Relaxed structures from a DFT study of one B atom on free-standing pristine hexagonal bilayer SiO2

They can include metastable forms, forms that only their symmetry keeps from distorting, and reference structures, such as a clean host or a free molecule. Many lattices were held, and may come from another functional. Learned potentials proposed many of the starting structures, and made any amorphous part.

A sheet (1 B, 56 O and 28 Si atoms, net moment 1 μB), relaxed in r2SCAN+rVV10:
85
Lattice="13.1536 4.5565 0 -10.5229 9.1131 0 0 0 18" pbc="T T F"
O -1.288 2.225 5.647
O 3.973 2.225 5.648
O 1.343 2.328 5.648
O -0.062 4.555 5.648
O 5.2 4.554 5.647
O -3.918 6.781 5.648
O 1.344 6.781 5.647
O 6.605 6.781 5.647
O -6.549 6.885 5.648
O -1.287 6.886 5.648
O 3.975 6.885 5.648
O 9.235 6.884 5.647
O -7.955 9.111 5.648
O 2.569 9.111 5.647
O 7.831 9.111 5.648
O 3.974 11.338 5.647
O 6.604 2.327 5.654
O 10.462 4.554 5.657
O -2.692 9.112 5.654
O -1.289 11.339 5.652
O 1.342 11.441 5.658
Si 2.628 1.517 6.182
Si -0.003 3.037 6.182
Si 5.258 3.036 6.183
Si -5.263 6.074 6.182
Si -0.001 6.074 6.182
Si 5.26 6.073 6.182
Si 10.521 6.076 6.184
Si -7.894 7.592 6.182
Si -2.632 7.591 6.183
Si 2.63 7.592 6.182
Si 7.89 7.592 6.182
Si -2.633 10.63 6.187
Si 2.63 10.629 6.184
Si -0.004 12.148 6.189
O 2.63 1.517 7.795
O -0.002 3.036 7.795
O 5.257 3.038 7.796
O -5.263 6.075 7.795
O -0.001 6.076 7.795
O 5.261 6.073 7.794
O 10.521 6.082 7.796
O -7.894 7.593 7.795
O -2.631 7.59 7.796
O 2.63 7.592 7.795
O 7.891 7.593 7.795
O -2.628 10.633 7.801
O 2.636 10.627 7.796
O -0.012 12.143 7.803
Si 2.628 1.517 9.408
Si -0.001 3.038 9.408
Si 5.255 3.038 9.408
Si -5.263 6.074 9.407
Si 0.001 6.074 9.407
Si 5.261 6.073 9.407
Si 10.522 6.082 9.408
Si -7.892 7.594 9.408
Si -2.63 7.588 9.409
Si 2.631 7.592 9.407
Si 7.89 7.594 9.407
Si -2.644 10.624 9.412
Si 2.636 10.627 9.408
Si 0.01 12.156 9.415
O 1.285 2.228 9.941
O -1.345 2.331 9.944
O 3.914 2.326 9.943
O -5.212 4.556 9.942
O 0.059 4.556 9.941
O 5.316 4.556 9.943
O 10.578 4.561 9.939
O -6.603 6.79 9.942
O -1.342 6.784 9.944
O 3.918 6.784 9.941
O 9.177 6.788 9.944
O -3.973 6.878 9.943
O 1.288 6.882 9.942
O 6.548 6.88 9.942
O -7.84 9.112 9.942
O -2.572 9.108 9.942
O 2.688 9.11 9.944
O -3.979 11.344 9.942
O 1.29 11.336 9.938
O -1.347 11.44 9.948
O 3.921 11.436 9.944
B -1.243 11.448 12.353

A sheet (1 B, 56 O and 28 Si atoms, net moment 1 μB), relaxed in r2SCAN+rVV10:
85
Lattice="13.1536 4.5565 0 -10.5229 9.1131 0 0 0 18" pbc="T T F"
O 1.298 2.25 6.62
O -1.334 2.308 6.62
O 3.928 2.307 6.62
O -5.229 4.557 6.619
O 0.033 4.556 6.62
O 5.293 4.556 6.619
O 10.554 4.557 6.621
O -6.595 6.806 6.62
O -1.334 6.805 6.619
O 3.928 6.806 6.619
O 9.19 6.806 6.62
O -3.964 6.865 6.619
O 1.297 6.864 6.619
O 6.559 6.864 6.619
O -7.859 9.113 6.62
O -2.597 9.113 6.619
O 2.663 9.114 6.62
O -3.964 11.362 6.619
O -1.333 11.421 6.62
O 1.297 11.362 6.621
O 3.929 11.42 6.621
Si 2.629 1.519 7.155
Si -0.002 3.037 7.155
Si 5.26 3.038 7.154
Si -5.262 6.076 7.154
Si -0.001 6.075 7.154
Si 5.26 6.075 7.154
Si 10.522 6.075 7.155
Si -7.894 7.595 7.155
Si -2.632 7.594 7.155
Si 2.63 7.594 7.154
Si 7.891 7.594 7.154
Si -2.632 10.632 7.154
Si 2.63 10.633 7.155
Si 0 12.151 7.155
O 2.634 1.522 8.768
O -0.002 3.042 8.768
O 5.262 3.038 8.767
O -5.261 6.075 8.767
O -0.002 6.077 8.767
O 5.261 6.075 8.767
O 10.518 6.077 8.768
O -7.889 7.593 8.768
O -2.632 7.595 8.767
O 2.63 7.593 8.767
O 7.89 7.595 8.767
O -2.633 10.632 8.767
O 2.631 10.627 8.768
O -0.005 12.149 8.768
Si 2.634 1.523 10.377
Si -0.002 3.043 10.377
Si 5.263 3.039 10.379
Si -5.26 6.075 10.38
Si -0.002 6.078 10.38
Si 5.26 6.075 10.379
Si 10.517 6.077 10.377
Si -7.888 7.593 10.377
Si -2.632 7.595 10.38
Si 2.63 7.591 10.38
Si 7.888 7.596 10.38
Si -2.634 10.631 10.38
Si 2.631 10.627 10.377
Si -0.005 12.148 10.377
O -1.329 2.299 10.924
O 1.326 2.3 10.923
O 3.946 2.282 10.915
O 6.575 2.278 10.916
O -5.262 4.557 10.917
O -0.003 4.56 10.916
O 5.265 4.557 10.916
O 10.498 4.556 10.924
O -6.575 6.835 10.916
O -3.945 6.833 10.917
O -1.316 6.838 10.917
O 1.314 6.835 10.916
O 3.943 6.83 10.916
O 6.573 6.839 10.916
O 9.202 6.834 10.916
O -7.871 9.114 10.924
O -2.634 9.113 10.917
O 2.633 9.11 10.916
O -1.318 11.389 10.916
O 1.303 11.37 10.924
O 3.957 11.372 10.924
B 0 -0.001 11.381

A sheet (1 B, 56 O and 28 Si atoms, net moment 1 μB), relaxed in r2SCAN+rVV10:
85
Lattice="13.1536 4.5565 0 -10.5229 9.1131 0 0 0 18" pbc="T T F"
O -1.313 2.248 5.663
O 3.949 2.249 5.664
O 1.318 2.323 5.657
O 6.58 2.323 5.653
O -0.063 4.563 5.663
O 5.198 4.565 5.653
O 10.461 4.563 5.656
O -3.943 6.804 5.656
O 1.319 6.803 5.655
O 6.58 6.805 5.656
O -6.573 6.88 5.656
O -1.312 6.88 5.655
O 3.949 6.881 5.656
O 9.21 6.879 5.656
O -7.954 9.121 5.662
O -2.693 9.121 5.656
O 2.568 9.12 5.656
O 7.83 9.121 5.656
O -1.312 11.361 5.655
O 1.319 11.437 5.656
O 3.949 11.361 5.656
Si 2.611 1.527 6.195
Si -0.018 3.044 6.195
Si 5.245 3.047 6.19
Si -5.28 6.083 6.192
Si -0.019 6.084 6.192
Si 5.243 6.084 6.19
Si 10.503 6.081 6.193
Si -7.91 7.6 6.192
Si -2.649 7.602 6.191
Si 2.611 7.602 6.191
Si 7.874 7.602 6.191
Si -2.649 10.64 6.19
Si 2.613 10.639 6.191
Si -0.018 12.158 6.191
O 2.602 1.531 7.809
O -0.011 3.038 7.81
O 5.253 3.051 7.802
O -5.28 6.083 7.804
O -0.019 6.088 7.805
O 5.243 6.083 7.803
O 10.5 6.079 7.805
O -7.91 7.597 7.805
O -2.649 7.601 7.804
O 2.61 7.601 7.804
O 7.875 7.601 7.804
O -2.649 10.641 7.803
O 2.614 10.638 7.804
O -0.018 12.157 7.804
Si 2.626 1.52 9.421
Si -0.031 3.05 9.421
Si 5.252 3.05 9.415
Si -5.278 6.082 9.417
Si -0.02 6.088 9.417
Si 5.243 6.085 9.416
Si 10.5 6.077 9.418
Si -7.91 7.596 9.418
Si -2.65 7.603 9.417
Si 2.612 7.601 9.417
Si 7.874 7.602 9.417
Si -2.647 10.639 9.416
Si 2.613 10.637 9.417
Si -0.017 12.155 9.416
O 3.964 2.239 9.942
O -0.08 4.568 9.946
O -7.97 9.116 9.949
O -2.71 9.121 9.95
O -1.306 2.227 9.951
O 1.328 2.338 9.956
O 6.594 2.341 9.951
O 5.189 4.567 9.952
O 10.445 4.559 9.953
O -3.935 6.793 9.951
O 1.326 6.791 9.953
O 6.585 6.797 9.951
O -6.566 6.889 9.953
O -1.305 6.897 9.952
O 3.955 6.891 9.951
O 9.215 6.888 9.953
O 2.555 9.119 9.952
O 7.821 9.12 9.951
O -1.301 11.342 9.95
O 3.957 11.346 9.953
O 1.328 11.448 9.951
B 1.414 2.454 12.347

A sheet (1 B, 56 O and 28 Si atoms, net moment 1 μB), relaxed in r2SCAN+rVV10:
85
Lattice="13.1536 4.5565 0 -10.5229 9.1131 0 0 0 18" pbc="T T F"
O 1.32 2.284 6.847
O -0.001 4.543 6.847
O -5.263 4.582 6.848
O 10.437 4.577 6.768
O -6.597 6.842 6.848
O 1.301 6.832 6.849
O 3.935 6.797 6.849
O -7.897 9.113 6.848
O -2.572 9.116 6.817
O 1.277 11.299 6.771
O -3.933 11.388 6.816
O -1.329 2.282 6.859
O 3.952 2.272 6.86
O 5.289 4.548 6.857
O -1.331 6.806 6.854
O -3.964 6.878 6.86
O 6.568 6.854 6.851
O 9.202 6.867 6.863
O 2.655 9.09 6.863
O 3.932 11.377 6.858
O -1.3 11.419 7.087
Si 0.074 12.198 7.334
Si 2.626 1.516 7.391
Si 0 3.024 7.391
Si 5.274 3.026 7.385
Si -5.275 6.101 7.387
Si -0.007 6.058 7.387
Si 5.267 6.068 7.388
Si 10.509 6.081 7.377
Si -7.914 7.6 7.391
Si -2.625 7.602 7.385
Si 2.628 7.568 7.388
Si 7.88 7.621 7.388
Si -2.655 10.61 7.408
Si 2.62 10.614 7.377
O 2.643 1.527 9.001
O -0.006 3.048 9
O 5.299 3.021 9.001
O 10.473 6.015 9
O -5.27 6.094 9
O -0.003 6.065 9
O 5.269 6.073 9
O -7.896 7.581 9
O -2.619 7.623 9
O 2.629 7.561 9
O 7.872 7.624 9
O -2.807 10.52 9.001
O 2.546 10.616 9
O 0.358 12.36 9
B 1.803 13.185 9.004
Si 2.626 1.516 10.611
Si -0.001 3.024 10.609
Si 5.274 3.026 10.616
Si -5.276 6.101 10.613
Si -0.007 6.058 10.613
Si 5.267 6.068 10.613
Si 10.509 6.081 10.623
Si -7.915 7.6 10.609
Si -2.625 7.602 10.616
Si 2.628 7.568 10.612
Si 7.88 7.621 10.612
Si -2.655 10.61 10.594
Si 2.62 10.614 10.623
Si 0.074 12.198 10.667
O -1.3 11.418 10.916
O -1.329 2.282 11.142
O 3.952 2.272 11.142
O 5.288 4.548 11.144
O -1.331 6.806 11.146
O -3.964 6.877 11.14
O 9.203 6.868 11.137
O 2.654 9.09 11.137
O 3.933 11.376 11.143
O 1.319 2.284 11.154
O -0.002 4.543 11.153
O -5.265 4.582 11.152
O 10.437 4.577 11.233
O -6.597 6.842 11.152
O 1.301 6.832 11.151
O 3.936 6.798 11.151
O 6.569 6.853 11.15
O -7.898 9.113 11.153
O -2.572 9.115 11.185
O 1.277 11.301 11.23
O -3.934 11.388 11.186

A sheet (1 B, 56 O and 28 Si atoms, net moment 1 μB), relaxed in r2SCAN+rVV10:
85
Lattice="13.1536 4.5565 0 -10.5229 9.1131 0 0 0 18" pbc="T T F"
B 2.629 13.656 6.623
O -1.328 2.284 7.07
O 1.325 2.286 7.07
O 3.946 2.27 7.08
O -0.003 4.547 7.079
O 5.266 4.544 7.079
O 10.5 4.543 7.069
O -6.575 6.822 7.079
O -3.945 6.821 7.079
O -1.316 6.824 7.079
O 1.314 6.823 7.078
O 3.943 6.816 7.079
O 6.573 6.826 7.079
O 9.203 6.821 7.08
O -7.871 9.102 7.069
O -2.633 9.1 7.079
O 2.634 9.097 7.079
O 7.892 9.101 7.079
O -3.948 11.376 7.079
O -1.319 11.377 7.08
O 1.302 11.356 7.069
O 3.956 11.36 7.068
Si 2.633 1.51 7.618
Si -0.002 3.03 7.618
Si 5.263 3.026 7.616
Si -5.26 6.062 7.616
Si -0.002 6.065 7.616
Si 5.261 6.062 7.616
Si 10.517 6.064 7.617
Si -7.889 7.58 7.617
Si -2.632 7.581 7.616
Si 2.63 7.578 7.615
Si 7.889 7.583 7.616
Si -2.634 10.617 7.616
Si 2.631 10.614 7.616
Si -0.005 12.135 7.617
O 2.633 1.509 9.226
O -0.002 3.03 9.227
O 5.262 3.026 9.229
O -5.261 6.062 9.228
O -0.001 6.065 9.228
O 5.261 6.063 9.228
O 10.518 6.064 9.226
O -7.89 7.581 9.226
O -2.632 7.582 9.229
O 2.63 7.58 9.228
O 7.889 7.583 9.228
O -2.633 10.619 9.228
O 2.63 10.615 9.225
O -0.004 12.137 9.226
Si 2.629 1.506 10.84
Si -0.001 3.024 10.84
Si 5.26 3.025 10.841
Si -5.263 6.063 10.841
Si -0.001 6.063 10.841
Si 5.26 6.063 10.841
Si 10.522 6.062 10.84
Si -7.894 7.582 10.839
Si -2.632 7.582 10.842
Si 2.629 7.581 10.841
Si 7.891 7.582 10.841
Si -2.632 10.619 10.841
Si 2.629 10.62 10.839
Si 0 12.139 10.839
O -1.298 2.233 11.374
O 3.964 2.232 11.375
O 1.334 2.3 11.374
O 6.595 2.299 11.377
O -0.04 4.543 11.375
O 5.221 4.544 11.377
O 10.483 4.544 11.374
O -3.929 6.79 11.376
O 1.333 6.789 11.376
O 6.595 6.789 11.376
O -6.56 6.856 11.374
O -1.298 6.855 11.377
O 3.964 6.856 11.376
O 9.226 6.855 11.374
O -7.931 9.1 11.374
O -2.669 9.1 11.377
O 2.591 9.101 11.374
O 7.853 9.101 11.377
O -1.297 11.346 11.374
O 3.964 11.345 11.373
O 1.333 11.411 11.373

A sheet (1 B, 56 O and 28 Si atoms, net moment 1 μB), relaxed in r2SCAN+rVV10:
85
Lattice="13.1536 4.5565 0 -10.5229 9.1131 0 0 0 18" pbc="T T F"
O -1.327 2.299 6.837
O 1.319 2.285 6.836
O -5.255 4.557 6.846
O 10.515 4.558 6.836
O 1.31 6.842 6.846
O -7.87 9.113 6.837
O -3.951 11.385 6.846
O 1.302 11.372 6.837
O 3.948 11.384 6.836
O 3.941 2.284 6.868
O 0.008 4.556 6.867
O 5.266 4.557 6.85
O -6.584 6.828 6.868
O -3.952 6.843 6.85
O -1.322 6.827 6.85
O 3.941 6.829 6.851
O 6.572 6.841 6.851
O 9.204 6.828 6.867
O -2.623 9.113 6.85
O 2.637 9.115 6.867
O -1.32 11.4 6.868
Si 2.623 1.514 7.382
Si 0 3.03 7.382
Si 5.263 3.039 7.388
Si -5.26 6.073 7.388
Si -0.001 6.078 7.388
Si 5.26 6.076 7.387
Si 10.529 6.072 7.382
Si -7.901 7.598 7.382
Si -2.632 7.594 7.387
Si 2.629 7.592 7.388
Si 7.889 7.596 7.388
Si -2.634 10.632 7.388
Si 2.629 10.64 7.382
Si 0.005 12.156 7.382
O 2.597 1.5 9
O 0 3.002 9
O 5.272 3.042 9
O -5.253 6.068 9
O 0.001 6.087 9
O 5.26 6.075 9
O 10.553 6.058 9
O -7.928 7.613 9
O -2.632 7.595 9
O 2.627 7.583 9
O 7.882 7.602 9
B -10.515 9.108 9
O -2.643 10.628 9
O 2.629 10.669 9
O 0.03 12.17 9
Si 2.623 1.515 10.618
Si -0.001 3.03 10.618
Si 5.263 3.039 10.612
Si -5.261 6.074 10.612
Si -0.001 6.078 10.612
Si 5.26 6.076 10.613
Si 10.529 6.072 10.618
Si -7.901 7.598 10.618
Si -2.632 7.594 10.613
Si 2.629 7.592 10.612
Si 7.889 7.596 10.612
Si -2.634 10.631 10.612
Si 2.629 10.64 10.618
Si 0.005 12.156 10.618
O 3.942 2.281 11.132
O 0.005 4.556 11.133
O -6.582 6.831 11.132
O -3.951 6.84 11.15
O -1.32 6.829 11.15
O 3.943 6.832 11.15
O 6.573 6.838 11.15
O 9.205 6.831 11.133
O -2.625 9.113 11.15
O 2.634 9.114 11.133
O -1.318 11.397 11.133
O -1.326 2.297 11.163
O 1.32 2.287 11.164
O -5.258 4.557 11.154
O 5.264 4.557 11.15
O 10.512 4.557 11.164
O 1.311 6.839 11.154
O -7.873 9.113 11.164
O -3.95 11.387 11.154
O 1.303 11.374 11.163
O 3.95 11.382 11.164
